Relaxed surfaces of Ni2ZrGe (P63/mmc)

Miller indices refer to the conventional cell with roughly a = 4.1 Å, c = 8.2 Å. A slab's termination, or an adsorbate's site, needn't be the most stable one. Unless it was free, the lattice is the bulk crystal's, which may come from another functional.

A (11-20) slab (10 Ge, 20 Ni and 10 Zr atoms), relaxed in RPBE:
40
Lattice="7.1017 0 0 0 8.1984 0 0 0 23.2004" pbc="T T F"
Ge 0 0 7.417
Ge 0 4.099 7.417
Ni 4.743 0.712 7.567
Zr 2.358 2.05 7.607
Ni 4.743 3.387 7.567
Ni 2.359 4.811 7.567
Zr 4.743 6.149 7.607
Ni 2.359 7.486 7.567
Ge 3.551 0 9.537
Zr 5.909 2.05 9.542
Ge 3.551 4.099 9.537
Zr 1.193 6.149 9.542
Ni 1.157 0.713 9.55
Ni 1.157 3.386 9.55
Ni 5.945 4.813 9.55
Ni 5.945 7.485 9.55
Ge 0 0 11.6
Ni 4.738 0.695 11.6
Zr 2.362 2.05 11.6
Ni 4.738 3.404 11.6
Ge 0 4.099 11.6
Ni 2.363 4.794 11.6
Zr 4.74 6.149 11.6
Ni 2.363 7.504 11.6
Ge 3.551 0 13.664
Ni 1.157 0.713 13.65
Zr 5.909 2.05 13.659
Ni 1.157 3.386 13.65
Ge 3.551 4.099 13.664
Ni 5.945 4.813 13.65
Zr 1.193 6.149 13.659
Ni 5.945 7.485 13.65
Ni 4.743 0.712 15.633
Zr 2.358 2.05 15.594
Ni 4.743 3.387 15.633
Ni 2.359 4.811 15.633
Zr 4.743 6.149 15.594
Ni 2.359 7.486 15.633
Ge 0 0 15.784
Ge 0 4.099 15.784

A (11-20) slab with H added as an adsorbate (10 Ge, 1 H, 20 Ni and 10 Zr atoms), relaxed in RPBE with the first 24 atoms held:
41
Lattice="7.1017 0 0 0 8.1984 0 0 0 23.2004" pbc="T T F"
Ge 0 0 6.167
Ge 0 4.099 6.167
Ni 4.743 0.712 6.317
Ni 4.743 3.387 6.317
Ni 2.359 4.811 6.317
Ni 2.359 7.486 6.317
Zr 2.358 2.05 6.357
Zr 4.743 6.149 6.357
Ge 3.551 0 8.287
Ni 1.157 0.713 8.3
Zr 5.909 2.05 8.292
Ni 1.157 3.386 8.3
Ge 3.551 4.099 8.287
Ni 5.945 4.813 8.3
Zr 1.193 6.149 8.292
Ni 5.945 7.485 8.3
Ge 0 0 10.35
Ni 4.738 0.695 10.35
Zr 2.362 2.05 10.35
Ni 4.738 3.404 10.35
Ge 0 4.099 10.35
Ni 2.363 4.794 10.35
Zr 4.74 6.149 10.35
Ni 2.363 7.504 10.35
Ge 3.549 0.005 12.412
Ni 1.158 0.712 12.391
Zr 5.914 2.054 12.411
Ni 1.174 3.387 12.412
Ge 3.548 4.097 12.389
Ni 5.922 4.803 12.415
Zr 1.189 6.139 12.41
Ni 5.938 7.477 12.398
Ni 4.75 0.695 14.39
Zr 2.373 2.041 14.37
Ni 4.731 3.436 14.424
Ni 2.37 4.777 14.421
Zr 4.73 6.165 14.361
Ni 2.354 7.489 14.39
Ge 0.004 0.008 14.53
Ge 7.096 4.086 14.521
H 3.389 3.799 15.421

A (11-20) slab with H added as an adsorbate (10 Ge, 1 H, 20 Ni and 10 Zr atoms), relaxed in RPBE with the first 24 atoms held:
41
Lattice="7.1017 0 0 0 8.1984 0 0 0 23.2004" pbc="T T F"
Ge 0 0 6.167
Ge 0 4.099 6.167
Ni 4.743 0.712 6.317
Ni 4.743 3.387 6.317
Ni 2.359 4.811 6.317
Ni 2.359 7.486 6.317
Zr 2.358 2.05 6.357
Zr 4.743 6.149 6.357
Ge 3.551 0 8.287
Ni 1.157 0.713 8.3
Zr 5.909 2.05 8.292
Ni 1.157 3.386 8.3
Ge 3.551 4.099 8.287
Ni 5.945 4.813 8.3
Zr 1.193 6.149 8.292
Ni 5.945 7.485 8.3
Ge 0 0 10.35
Ni 4.738 0.695 10.35
Zr 2.362 2.05 10.35
Ni 4.738 3.404 10.35
Ge 0 4.099 10.35
Ni 2.363 4.794 10.35
Zr 4.74 6.149 10.35
Ni 2.363 7.504 10.35
Ni 1.17 0.7 12.426
Zr 5.907 2.05 12.392
Ni 1.17 3.399 12.426
Ge 3.554 4.108 12.408
Ni 5.951 4.81 12.397
Zr 1.178 6.149 12.38
Ni 5.951 7.487 12.397
Ge 3.554 8.19 12.408
Zr 4.761 6.149 14.334
Ni 4.73 0.721 14.371
Zr 2.362 2.05 14.366
Ni 4.73 3.378 14.371
Ni 2.348 4.795 14.404
Ni 2.348 7.503 14.404
Ge 7.079 0.045 14.536
Ge 7.079 4.054 14.536
H 2.779 6.149 15.302
